Relaxed structures from a DFT study of these cases:
- H2 adsorbed on amorphous HfO2 with 6.7 OH per nm², carrying the product of O-H* + Ru(EtCp)2 → O-Ru(EtCp)* + EtCpH
- the reaction Ru(EtCp)* + H2 → RuH(EtCp)* + H* (with that H on an atom that held the fragment) on amorphous HfO2 with 6.7 OH per nm², carrying the product of O-H* + Ru(EtCp)2 → O-Ru(EtCp)* + EtCpH
- the reaction Ru(EtCp)* + H2 → RuH* + EtCpH on amorphous HfO2 with 6.7 OH per nm², carrying the product of O-H* + Ru(EtCp)2 → O-Ru(EtCp)* + EtCpH

They can include metastable forms and reference structures, such as a clean host or a free molecule. Learned potentials proposed many of the starting structures, and made any amorphous part.

A slab (C7H22Hf28O63Ru), relaxed in r2SCAN+rVV10 with the first 49 atoms held:
121
Lattice="11.0452 0 0 -0.3012 10.8186 0 0 0 30" pbc="T T F"
H 3.936 6.808 6
O 4.146 7.474 6.655
H 0.503 1.544 7.021
H 2.618 3.776 7.006
O 1.034 0.885 7.479
O 1.971 3.436 7.627
H 6.892 8.544 7.691
O 1.544 9.102 7.87
O 9.528 8.735 8.066
Hf 3.057 7.979 8.209
H 4.377 10.627 8.22
O 2.018 6.307 8.3
O 4.565 9.685 8.312
O 6.901 8.256 8.61
Hf -0.088 9.996 8.558
O 10.165 4.413 8.75
Hf 2.333 1.742 8.914
O 4.261 1.958 8.916
Hf 1.026 4.792 8.981
H 6.879 6.044 8.958
O 9.872 0.572 9.287
O 6.962 5.309 9.578
O 7.57 2.533 9.751
Hf 8.725 8.243 9.782
O 1.72 0.124 9.932
Hf 5.617 9.168 10.042
O 1.548 3.061 10.13
Hf 8.717 4.309 10.109
O 3.958 7.954 10.117
Hf 5.618 2.347 10.356
O 9.403 6.454 10.39
O 10.53 9.066 10.431
O 5.564 0.263 10.567
Hf 8.797 1.012 10.78
O 7.66 9.826 10.836
O 0.983 5.385 10.872
O 5.046 4.194 10.951
O 6.887 7.56 10.973
O 9.74 2.813 11.216
Hf 6.206 5.764 11.69
O 1.466 8.172 11.661
Hf 0.732 10.249 11.7
Hf -0.152 6.857 11.828
Hf 0.517 3.438 11.92
O 7.726 4.499 11.956
O 4.279 2.08 12.061
O 6.846 1.814 12.203
Hf 3.387 7.977 12.179
O 5.192 9.052 12.168
O 9.982 0.166 12.241
O 1.006 1.492 12.357
O 4.188 6.121 12.352
O 2.792 10.181 12.534
Hf 5.117 0.287 12.629
O 10.293 5.041 12.578
Hf 4.042 3.957 12.842
O 9.398 8.095 12.799
Hf 7.368 8.707 12.764
O 2.067 4.012 13.158
O 6.726 6.892 13.481
O 6.675 10.483 13.525
Hf 7.522 3.15 13.558
O 5.822 4.268 13.625
O 0.45 9.911 13.73
O 0.394 6.88 13.918
Hf 10.773 1.057 13.978
O 8.839 1.704 14.232
O -0.079 3.152 14.197
O 3.017 8.132 14.246
O 4.435 0.138 14.518
Hf 10.268 5.167 14.556
O 8.323 4.741 14.713
Hf 10.157 8.598 14.752
Hf 2.253 10.089 14.764
O 3.847 2.776 14.87
O 7.938 8.759 14.851
H 5.887 4.682 15.012
O 1.516 1.224 15.101
Hf 1.879 3.289 15.101
O 3.318 5.274 15.107
Hf 7.895 0.143 15.178
O 6.643 2.042 15.277
Hf 7.444 6.651 15.364
Hf 1.948 6.804 15.383
O 9.614 10.521 15.387
O 9.473 6.838 15.632
O 0.791 5.032 15.791
O 0.994 8.629 15.858
O 6.048 5.041 15.969
Hf 4.857 1.436 16.055
O 6.079 10.695 16.597
H 9.931 2.741 16.73
O 3.071 10.784 16.703
H 5.888 9.77 16.828
Hf 4.183 4.765 16.913
O 6.574 7.542 16.913
Ru 7.12 3.314 17.183
O 2.417 3.536 17.176
O 2.818 6.505 17.247
H 2.741 0.077 17.42
O 5.004 2.941 17.4
H 9.267 5.273 17.416
H 9.086 0.227 17.537
C 9.221 3.035 17.494
H 1.698 4.076 17.531
H 6.034 7.063 17.564
C 8.862 4.363 17.841
H 2.945 7.008 18.054
C 8.467 2.12 18.321
C 8.726 0.658 18.479
O 4.864 5.736 18.541
H 7.808 0.134 18.747
C 7.875 4.306 18.888
H 5.512 5.218 19.026
H 10.742 0.916 19.245
C 7.637 2.923 19.173
H 7.463 5.164 19.399
C 9.815 0.413 19.527
H 9.72 10.165 19.625
H 6.928 2.534 19.892
H 9.508 0.797 20.502

A slab (C7H24Hf28O63Ru), relaxed in r2SCAN+rVV10 with the first 49 atoms held:
123
Lattice="11.0452 0 0 -0.3012 10.8186 0 0 0 30" pbc="T T F"
H 3.936 6.808 6
O 4.146 7.474 6.655
H 0.503 1.544 7.021
H 2.618 3.776 7.006
O 1.034 0.885 7.479
O 1.971 3.436 7.627
H 6.892 8.544 7.691
O 1.544 9.102 7.87
O 9.528 8.735 8.066
Hf 3.057 7.979 8.209
H 4.377 10.627 8.22
O 2.018 6.307 8.3
O 4.565 9.685 8.312
O 6.901 8.256 8.61
Hf -0.088 9.996 8.558
O 10.165 4.413 8.75
Hf 2.333 1.742 8.914
O 4.261 1.958 8.916
Hf 1.026 4.792 8.981
H 6.879 6.044 8.958
O 9.872 0.572 9.287
O 6.962 5.309 9.578
O 7.57 2.533 9.751
Hf 8.725 8.243 9.782
O 1.72 0.124 9.932
Hf 5.617 9.168 10.042
O 1.548 3.061 10.13
Hf 8.717 4.309 10.109
O 3.958 7.954 10.117
Hf 5.618 2.347 10.356
O 9.403 6.454 10.39
O 10.53 9.066 10.431
O 5.564 0.263 10.567
Hf 8.797 1.012 10.78
O 7.66 9.826 10.836
O 0.983 5.385 10.872
O 5.046 4.194 10.951
O 6.887 7.56 10.973
O 9.74 2.813 11.216
Hf 6.206 5.764 11.69
O 1.466 8.172 11.661
Hf 0.732 10.249 11.7
Hf -0.152 6.857 11.828
Hf 0.517 3.438 11.92
O 7.726 4.499 11.956
O 4.279 2.08 12.061
O 6.846 1.814 12.203
Hf 3.387 7.977 12.179
O 5.192 9.052 12.168
O 9.982 0.166 12.242
O 1.006 1.492 12.357
O 4.188 6.121 12.353
O 2.792 10.182 12.535
Hf 5.117 0.288 12.628
O 10.293 5.041 12.578
Hf 4.041 3.957 12.843
O 9.398 8.095 12.8
Hf 7.368 8.707 12.764
O 2.067 4.011 13.157
O 6.726 6.892 13.482
O 6.675 10.483 13.524
Hf 7.523 3.15 13.558
O 5.823 4.268 13.625
O 0.451 9.911 13.73
O 0.394 6.88 13.917
Hf 10.774 1.058 13.978
O 8.84 1.705 14.232
O -0.078 3.153 14.2
O 3.018 8.132 14.245
O 4.437 0.136 14.519
Hf 10.269 5.168 14.556
O 8.323 4.742 14.712
Hf 10.158 8.599 14.752
Hf 2.254 10.09 14.763
O 3.848 2.776 14.87
O 7.937 8.758 14.853
H 5.886 4.684 15.009
O 1.518 1.224 15.1
Hf 1.879 3.292 15.103
O 3.314 5.268 15.106
Hf 7.895 0.144 15.177
O 6.643 2.041 15.275
Hf 7.445 6.652 15.364
Hf 1.95 6.804 15.38
O 9.614 10.521 15.387
O 9.474 6.839 15.633
O 0.793 5.035 15.793
O 0.994 8.627 15.858
O 6.046 5.043 15.967
Hf 4.856 1.436 16.055
O 6.082 10.697 16.6
H 9.933 2.75 16.719
O 3.072 10.783 16.704
H 5.89 9.773 16.832
Hf 4.184 4.761 16.912
O 6.581 7.538 16.92
Ru 7.123 3.313 17.179
O 2.426 3.522 17.174
O 2.835 6.516 17.238
H 2.741 0.078 17.419
O 5.01 2.939 17.4
H 9.26 5.28 17.4
H 9.09 0.231 17.533
C 9.225 3.043 17.484
H 1.71 4.031 17.578
H 6.042 7.058 17.57
C 8.86 4.37 17.829
H 2.964 7.011 18.049
C 8.477 2.127 18.317
C 8.742 0.667 18.477
O 4.855 5.722 18.55
H 0.688 5.525 18.717
H 7.829 0.143 18.762
C 7.877 4.312 18.88
H 5.492 5.198 19.044
H 10.771 0.929 19.208
C 7.646 2.929 19.169
H 0.627 5.077 19.309
H 7.46 5.171 19.386
C 9.848 0.429 19.511
H 9.754 10.182 19.615
H 6.941 2.539 19.891
H 9.557 0.823 20.487

A slab (C7H24Hf28O63Ru), relaxed in r2SCAN+rVV10 with the first 49 atoms held:
123
Lattice="11.0452 0 0 -0.3012 10.8186 0 0 0 30" pbc="T T F"
H 3.936 6.808 6
O 4.146 7.474 6.655
H 0.503 1.544 7.021
H 2.618 3.776 7.006
O 1.034 0.885 7.479
O 1.971 3.436 7.627
H 6.892 8.544 7.691
O 1.544 9.102 7.87
O 9.528 8.735 8.066
Hf 3.057 7.979 8.209
H 4.377 10.627 8.22
O 2.018 6.307 8.3
O 4.565 9.685 8.312
O 6.901 8.256 8.61
Hf -0.088 9.996 8.558
O 10.165 4.413 8.75
Hf 2.333 1.742 8.914
O 4.261 1.958 8.916
Hf 1.026 4.792 8.981
H 6.879 6.044 8.958
O 9.872 0.572 9.287
O 6.962 5.309 9.578
O 7.57 2.533 9.751
Hf 8.725 8.243 9.782
O 1.72 0.124 9.932
Hf 5.617 9.168 10.042
O 1.548 3.061 10.13
Hf 8.717 4.309 10.109
O 3.958 7.954 10.117
Hf 5.618 2.347 10.356
O 9.403 6.454 10.39
O 10.53 9.066 10.431
O 5.564 0.263 10.567
Hf 8.797 1.012 10.78
O 7.66 9.826 10.836
O 0.983 5.385 10.872
O 5.046 4.194 10.951
O 6.887 7.56 10.973
O 9.74 2.813 11.216
Hf 6.206 5.764 11.69
O 1.466 8.172 11.661
Hf 0.732 10.249 11.7
Hf -0.152 6.857 11.828
Hf 0.517 3.438 11.92
O 7.726 4.499 11.956
O 4.279 2.08 12.061
O 6.846 1.814 12.203
Hf 3.387 7.977 12.179
O 5.192 9.052 12.168
O 9.982 0.166 12.242
O 1.006 1.492 12.357
O 4.188 6.121 12.352
O 2.791 10.181 12.535
Hf 5.118 0.288 12.628
O 10.293 5.041 12.578
Hf 4.042 3.957 12.843
O 9.398 8.095 12.8
Hf 7.368 8.707 12.763
O 2.067 4.012 13.158
O 6.727 6.893 13.482
O 6.676 10.483 13.524
Hf 7.523 3.15 13.558
O 5.823 4.269 13.625
O 0.45 9.911 13.73
O 0.394 6.88 13.918
Hf 10.774 1.058 13.978
O 8.84 1.704 14.231
O -0.078 3.152 14.198
O 3.017 8.131 14.246
O 4.437 0.137 14.518
Hf 10.269 5.168 14.556
O 8.323 4.742 14.711
Hf 10.158 8.599 14.752
Hf 2.253 10.09 14.763
O 3.848 2.775 14.868
O 7.938 8.76 14.852
H 5.887 4.685 15.01
O 1.518 1.224 15.101
Hf 1.88 3.29 15.101
O 3.316 5.272 15.107
Hf 7.896 0.144 15.177
O 6.643 2.042 15.276
Hf 7.445 6.652 15.364
Hf 1.949 6.804 15.382
O 9.614 10.522 15.39
O 9.473 6.839 15.632
O 0.792 5.032 15.792
O 0.995 8.629 15.858
O 6.048 5.044 15.967
Hf 4.857 1.436 16.054
O 6.08 10.696 16.597
H 9.931 2.718 16.735
O 3.072 10.783 16.704
H 5.889 9.772 16.828
Hf 4.185 4.764 16.913
O 6.579 7.542 16.916
Ru 7.122 3.313 17.179
O 2.419 3.535 17.177
O 2.823 6.507 17.245
H 2.742 0.078 17.42
O 5.006 2.941 17.398
H 9.284 5.259 17.399
C 9.222 3.023 17.495
H 1.7 4.074 17.532
H 9.07 0.216 17.561
H 6.038 7.063 17.566
C 8.872 4.356 17.831
H 2.951 7.011 18.051
C 8.461 2.119 18.328
C 8.71 0.657 18.498
O 4.862 5.731 18.545
H 7.787 0.142 18.767
C 7.883 4.314 18.876
H 5.51 5.215 19.034
C 7.635 2.935 19.172
H 10.725 0.908 19.27
H 7.473 5.18 19.376
C 9.793 0.415 19.554
H 9.69 10.166 19.664
H 6.92 2.558 19.891
H 9.485 0.812 20.523
H 5.273 4.832 21.346
H 5.94 4.606 21.581

A slab (C7H22Hf28O63Ru), relaxed in r2SCAN+rVV10 with the first 49 atoms held:
121
Lattice="11.0452 0 0 -0.3012 10.8186 0 0 0 30" pbc="T T F"
H 3.936 6.808 6
O 4.146 7.474 6.655
H 0.503 1.544 7.021
H 2.618 3.776 7.006
O 1.034 0.885 7.479
O 1.971 3.436 7.627
H 6.892 8.544 7.691
O 1.544 9.102 7.87
O 9.528 8.735 8.066
Hf 3.057 7.979 8.209
H 4.377 10.627 8.22
O 2.018 6.307 8.3
O 4.565 9.685 8.312
O 6.901 8.256 8.61
Hf -0.088 9.996 8.558
O 10.165 4.413 8.75
Hf 2.333 1.742 8.914
O 4.261 1.958 8.916
Hf 1.026 4.792 8.981
H 6.879 6.044 8.958
O 9.872 0.572 9.287
O 6.962 5.309 9.578
O 7.57 2.533 9.751
Hf 8.725 8.243 9.782
O 1.72 0.124 9.932
Hf 5.617 9.168 10.042
O 1.548 3.061 10.13
Hf 8.717 4.309 10.109
O 3.958 7.954 10.117
Hf 5.618 2.347 10.356
O 9.403 6.454 10.39
O 10.53 9.066 10.431
O 5.564 0.263 10.567
Hf 8.797 1.012 10.78
O 7.66 9.826 10.836
O 0.983 5.385 10.872
O 5.046 4.194 10.951
O 6.887 7.56 10.973
O 9.74 2.813 11.216
Hf 6.206 5.764 11.69
O 1.466 8.172 11.661
Hf 0.732 10.249 11.7
Hf -0.152 6.857 11.828
Hf 0.517 3.438 11.92
O 7.726 4.499 11.956
O 4.279 2.08 12.061
O 6.846 1.814 12.203
Hf 3.387 7.977 12.179
O 5.192 9.052 12.168
O 9.963 0.154 12.257
O 0.983 1.478 12.339
O 4.177 6.115 12.335
O 2.797 10.176 12.547
Hf 5.148 0.3 12.644
O 10.297 5.041 12.6
Hf 7.391 8.706 12.738
Hf 4.033 3.993 12.791
O 9.417 8.091 12.795
O 2.084 3.885 13.147
O 6.754 6.89 13.465
O 6.694 10.459 13.488
Hf 7.481 3.13 13.605
O 5.788 4.277 13.621
O 0.46 9.902 13.733
O 0.402 6.868 13.923
Hf 10.785 1.056 13.979
O 8.864 1.726 14.235
O -0.077 3.152 14.222
O 3.027 8.112 14.244
O 4.427 0.167 14.528
Hf 10.23 5.155 14.585
O 8.287 4.703 14.816
Hf 10.172 8.6 14.755
O 7.959 8.77 14.83
Hf 2.27 10.098 14.76
H 5.804 4.936 14.917
O 3.208 5.194 14.992
Hf 7.913 0.144 15.139
O 1.563 1.219 15.068
O 6.578 1.874 15.087
Hf 1.85 3.305 15.133
O 3.893 2.857 15.196
Hf 7.434 6.719 15.363
Hf 1.944 6.799 15.364
O 9.635 10.524 15.392
O 9.468 6.844 15.631
O 0.753 5.045 15.825
O 5.87 5.381 15.847
O 1.006 8.605 15.874
Hf 4.956 1.359 16.127
Hf 4.196 4.57 16.723
O 3.115 10.713 16.714
O 6.219 10.671 16.675
H 8.762 2.773 16.797
O 6.61 7.743 16.908
H 6.124 9.725 16.911
H 10.989 1.602 17.098
O 2.356 3.552 17.211
O 3.044 6.439 17.158
H 5.91 7.264 17.361
H 8.556 1.159 17.511
O 5.085 2.835 17.508
H 2.504 10.795 17.451
H 1.682 4.136 17.576
C 8.963 2.164 17.685
C 10.466 2.067 17.937
H 2.943 6.851 18.017
H 10.882 3.063 18.103
O 4.933 5.089 18.627
H 10.675 1.471 18.828
H 8.805 4.918 18.758
C 8.255 2.735 18.867
Ru 6.327 3.561 18.984
H 5.06 5.914 19.096
C 8.315 4.117 19.297
H 7.259 0.966 19.802
C 7.496 2.02 19.841
C 7.616 4.243 20.536
C 7.069 2.957 20.848
H 7.479 5.149 21.106
H 6.445 2.73 21.7

A slab (C7H24Hf28O63Ru), relaxed in r2SCAN+rVV10 with the first 49 atoms held:
123
Lattice="11.0452 0 0 -0.3012 10.8186 0 0 0 30" pbc="T T F"
H 3.936 6.808 6
O 4.146 7.474 6.655
H 0.503 1.544 7.021
H 2.618 3.776 7.006
O 1.034 0.885 7.479
O 1.971 3.436 7.627
H 6.892 8.544 7.691
O 1.544 9.102 7.87
O 9.528 8.735 8.066
Hf 3.057 7.979 8.209
H 4.377 10.627 8.22
O 2.018 6.307 8.3
O 4.565 9.685 8.312
O 6.901 8.256 8.61
Hf -0.088 9.996 8.558
O 10.165 4.413 8.75
Hf 2.333 1.742 8.914
O 4.261 1.958 8.916
Hf 1.026 4.792 8.981
H 6.879 6.044 8.958
O 9.872 0.572 9.287
O 6.962 5.309 9.578
O 7.57 2.533 9.751
Hf 8.725 8.243 9.782
O 1.72 0.124 9.932
Hf 5.617 9.168 10.042
O 1.548 3.061 10.13
Hf 8.717 4.309 10.109
O 3.958 7.954 10.117
Hf 5.618 2.347 10.356
O 9.403 6.454 10.39
O 10.53 9.066 10.431
O 5.564 0.263 10.567
Hf 8.797 1.012 10.78
O 7.66 9.826 10.836
O 0.983 5.385 10.872
O 5.046 4.194 10.951
O 6.887 7.56 10.973
O 9.74 2.813 11.216
Hf 6.206 5.764 11.69
O 1.466 8.172 11.661
Hf 0.732 10.249 11.7
Hf -0.152 6.857 11.828
Hf 0.517 3.438 11.92
O 7.726 4.499 11.956
O 4.279 2.08 12.061
O 6.846 1.814 12.203
Hf 3.387 7.977 12.179
O 5.192 9.052 12.168
O 9.982 0.166 12.241
O 1.006 1.492 12.356
O 4.188 6.121 12.351
O 2.792 10.182 12.535
Hf 5.117 0.287 12.628
O 10.293 5.041 12.577
Hf 4.042 3.957 12.843
O 9.397 8.096 12.799
Hf 7.367 8.707 12.764
O 2.068 4.011 13.157
O 6.726 6.892 13.481
O 6.675 10.483 13.524
Hf 7.523 3.15 13.558
O 5.823 4.269 13.625
O 0.451 9.911 13.73
O 0.393 6.88 13.917
Hf 10.774 1.058 13.977
O 8.84 1.705 14.232
O -0.078 3.152 14.196
O 3.017 8.131 14.246
O 4.437 0.136 14.519
Hf 10.268 5.167 14.555
O 8.323 4.742 14.712
Hf 10.158 8.598 14.752
Hf 2.253 10.089 14.763
O 3.849 2.777 14.869
O 7.936 8.758 14.853
H 5.886 4.683 15.011
O 1.517 1.224 15.099
Hf 1.879 3.291 15.101
O 3.315 5.27 15.105
Hf 7.894 0.144 15.177
O 6.645 2.042 15.277
Hf 7.445 6.652 15.364
Hf 1.948 6.803 15.382
O 9.614 10.52 15.386
O 9.473 6.839 15.633
O 0.791 5.032 15.79
O 0.994 8.628 15.857
O 6.046 5.043 15.968
Hf 4.857 1.437 16.054
O 6.083 10.698 16.601
H 9.935 2.781 16.716
O 3.072 10.784 16.704
H 5.891 9.774 16.833
Hf 4.181 4.761 16.911
O 6.578 7.538 16.919
Ru 7.122 3.323 17.182
O 2.425 3.523 17.172
O 2.831 6.51 17.24
H 2.742 0.079 17.42
O 5.01 2.94 17.401
H 9.244 5.304 17.409
H 9.111 0.257 17.515
C 9.225 3.066 17.484
H 1.709 4.039 17.566
H 6.039 7.06 17.569
C 8.853 4.389 17.836
H 2.945 7.006 18.052
C 8.486 2.141 18.315
C 8.76 0.681 18.463
O 4.852 5.717 18.553
H 7.85 0.149 18.743
C 7.871 4.319 18.887
H 5.497 5.19 19.034
H 0.345 4.895 19.129
H 10.785 0.955 19.2
C 7.651 2.933 19.171
H 7.451 5.172 19.4
C 9.867 0.441 19.494
H 1.01 4.973 19.454
H 9.784 10.194 19.581
H 6.95 2.535 19.893
H 9.572 0.815 20.475

A slab (C7H24Hf28O63Ru), relaxed in r2SCAN+rVV10 with the first 49 atoms held:
123
Lattice="11.0452 0 0 -0.3012 10.8186 0 0 0 30" pbc="T T F"
H 3.936 6.808 6
O 4.146 7.474 6.655
H 0.503 1.544 7.021
H 2.618 3.776 7.006
O 1.034 0.885 7.479
O 1.971 3.436 7.627
H 6.892 8.544 7.691
O 1.544 9.102 7.87
O 9.528 8.735 8.066
Hf 3.057 7.979 8.209
H 4.377 10.627 8.22
O 2.018 6.307 8.3
O 4.565 9.685 8.312
O 6.901 8.256 8.61
Hf -0.088 9.996 8.558
O 10.165 4.413 8.75
Hf 2.333 1.742 8.914
O 4.261 1.958 8.916
Hf 1.026 4.792 8.981
H 6.879 6.044 8.958
O 9.872 0.572 9.287
O 6.962 5.309 9.578
O 7.57 2.533 9.751
Hf 8.725 8.243 9.782
O 1.72 0.124 9.932
Hf 5.617 9.168 10.042
O 1.548 3.061 10.13
Hf 8.717 4.309 10.109
O 3.958 7.954 10.117
Hf 5.618 2.347 10.356
O 9.403 6.454 10.39
O 10.53 9.066 10.431
O 5.564 0.263 10.567
Hf 8.797 1.012 10.78
O 7.66 9.826 10.836
O 0.983 5.385 10.872
O 5.046 4.194 10.951
O 6.887 7.56 10.973
O 9.74 2.813 11.216
Hf 6.206 5.764 11.69
O 1.466 8.172 11.661
Hf 0.732 10.249 11.7
Hf -0.152 6.857 11.828
Hf 0.517 3.438 11.92
O 7.726 4.499 11.956
O 4.279 2.08 12.061
O 6.846 1.814 12.203
Hf 3.387 7.977 12.179
O 5.192 9.052 12.168
O 9.981 0.166 12.242
O 1.005 1.492 12.357
O 4.188 6.121 12.352
O 2.792 10.181 12.534
Hf 5.118 0.288 12.628
O 10.293 5.041 12.578
Hf 4.042 3.957 12.843
O 9.398 8.095 12.799
Hf 7.368 8.707 12.763
O 2.067 4.01 13.159
O 6.727 6.893 13.482
O 6.675 10.483 13.524
Hf 7.522 3.15 13.559
O 5.823 4.268 13.625
O 0.449 9.911 13.73
O 0.394 6.879 13.918
Hf 10.773 1.058 13.978
O 8.839 1.704 14.231
O -0.079 3.152 14.198
O 3.017 8.132 14.246
O 4.434 0.143 14.517
Hf 10.269 5.167 14.555
O 8.323 4.741 14.712
Hf 10.158 8.6 14.753
Hf 2.253 10.089 14.762
O 3.849 2.778 14.875
O 7.939 8.76 14.851
H 5.888 4.683 15.012
O 1.517 1.225 15.1
Hf 1.88 3.288 15.102
O 3.318 5.276 15.106
Hf 7.896 0.143 15.177
O 6.643 2.042 15.28
Hf 7.445 6.652 15.363
Hf 1.948 6.804 15.382
O 9.614 10.522 15.391
O 9.473 6.838 15.632
O 0.792 5.032 15.791
O 0.993 8.629 15.858
O 6.049 5.043 15.968
Hf 4.858 1.433 16.058
O 6.08 10.693 16.594
H 9.924 2.702 16.732
O 3.073 10.775 16.698
H 5.889 9.769 16.827
Hf 4.184 4.767 16.91
O 6.577 7.543 16.914
Ru 7.122 3.313 17.183
O 2.42 3.537 17.177
O 2.82 6.507 17.246
H 2.759 0.051 17.431
O 5.005 2.944 17.4
H 9.293 5.25 17.388
C 9.221 3.014 17.494
H 1.7 4.075 17.533
H 9.051 0.207 17.575
H 6.037 7.063 17.564
C 8.879 4.351 17.824
H 2.946 7.009 18.053
C 8.458 2.118 18.335
C 8.696 0.655 18.511
O 4.867 5.736 18.54
H 7.768 0.15 18.782
C 7.893 4.319 18.874
H 5.517 5.22 19.025
C 7.641 2.943 19.179
H 10.716 0.884 19.277
H 4.792 1.142 19.294
H 7.49 5.189 19.372
H 4.843 0.423 19.481
C 9.777 0.408 19.567
H 9.657 10.158 19.688
H 6.933 2.572 19.908
H 9.476 0.819 20.532

A slab (C7H22Hf28O63Ru), relaxed in r2SCAN+rVV10 with the first 49 atoms held:
121
Lattice="11.0452 0 0 -0.3012 10.8186 0 0 0 30" pbc="T T F"
H 3.936 6.808 6
O 4.146 7.474 6.655
H 0.503 1.544 7.021
H 2.618 3.776 7.006
O 1.034 0.885 7.479
O 1.971 3.436 7.627
H 6.892 8.544 7.691
O 1.544 9.102 7.87
O 9.528 8.735 8.066
Hf 3.057 7.979 8.209
H 4.377 10.627 8.22
O 2.018 6.307 8.3
O 4.565 9.685 8.312
O 6.901 8.256 8.61
Hf -0.088 9.996 8.558
O 10.165 4.413 8.75
Hf 2.333 1.742 8.914
O 4.261 1.958 8.916
Hf 1.026 4.792 8.981
H 6.879 6.044 8.958
O 9.872 0.572 9.287
O 6.962 5.309 9.578
O 7.57 2.533 9.751
Hf 8.725 8.243 9.782
O 1.72 0.124 9.932
Hf 5.617 9.168 10.042
O 1.548 3.061 10.13
Hf 8.717 4.309 10.109
O 3.958 7.954 10.117
Hf 5.618 2.347 10.356
O 9.403 6.454 10.39
O 10.53 9.066 10.431
O 5.564 0.263 10.567
Hf 8.797 1.012 10.78
O 7.66 9.826 10.836
O 0.983 5.385 10.872
O 5.046 4.194 10.951
O 6.887 7.56 10.973
O 9.74 2.813 11.216
Hf 6.206 5.764 11.69
O 1.466 8.172 11.661
Hf 0.732 10.249 11.7
Hf -0.152 6.857 11.828
Hf 0.517 3.438 11.92
O 7.726 4.499 11.956
O 4.279 2.08 12.061
O 6.846 1.814 12.203
Hf 3.387 7.977 12.179
O 5.192 9.052 12.168
O 9.982 0.166 12.242
O 1.006 1.492 12.357
O 4.188 6.121 12.352
O 2.791 10.181 12.535
Hf 5.118 0.288 12.628
O 10.293 5.041 12.578
Hf 4.042 3.957 12.843
O 9.398 8.095 12.8
Hf 7.368 8.707 12.764
O 2.067 4.012 13.158
O 6.726 6.893 13.482
O 6.675 10.483 13.524
Hf 7.523 3.15 13.558
O 5.823 4.269 13.625
O 0.45 9.912 13.731
O 0.394 6.879 13.918
Hf 10.774 1.058 13.978
O 8.839 1.704 14.231
O -0.079 3.152 14.198
O 3.017 8.132 14.246
O 4.436 0.137 14.518
Hf 10.269 5.168 14.556
O 8.323 4.742 14.711
Hf 10.158 8.6 14.753
Hf 2.253 10.089 14.763
O 3.848 2.776 14.868
O 7.938 8.76 14.852
H 5.887 4.685 15.011
O 1.517 1.225 15.101
Hf 1.879 3.29 15.101
O 3.317 5.273 15.108
Hf 7.895 0.144 15.177
O 6.643 2.043 15.276
Hf 7.445 6.652 15.364
Hf 1.949 6.804 15.382
O 9.614 10.522 15.391
O 9.473 6.838 15.632
O 0.792 5.032 15.792
O 0.995 8.629 15.858
O 6.048 5.043 15.968
Hf 4.856 1.436 16.054
O 6.079 10.697 16.597
H 9.928 2.707 16.737
O 3.071 10.784 16.703
H 5.888 9.773 16.828
Hf 4.184 4.765 16.913
O 6.579 7.542 16.916
Ru 7.122 3.313 17.179
O 2.42 3.535 17.176
O 2.821 6.508 17.246
H 2.741 0.078 17.419
O 5.005 2.942 17.398
H 9.29 5.253 17.395
C 9.221 3.017 17.496
H 1.7 4.074 17.532
H 9.056 0.207 17.571
H 6.039 7.063 17.567
C 8.876 4.352 17.829
H 2.946 7.01 18.053
C 8.456 2.117 18.332
C 8.699 0.655 18.507
O 4.864 5.733 18.544
H 7.773 0.146 18.778
C 7.886 4.316 18.874
H 5.507 5.215 19.035
C 7.633 2.939 19.174
H 10.718 0.889 19.273
H 7.48 5.185 19.372
C 9.781 0.411 19.563
H 9.664 10.161 19.685
H 6.919 2.566 19.896
H 9.479 0.822 20.528
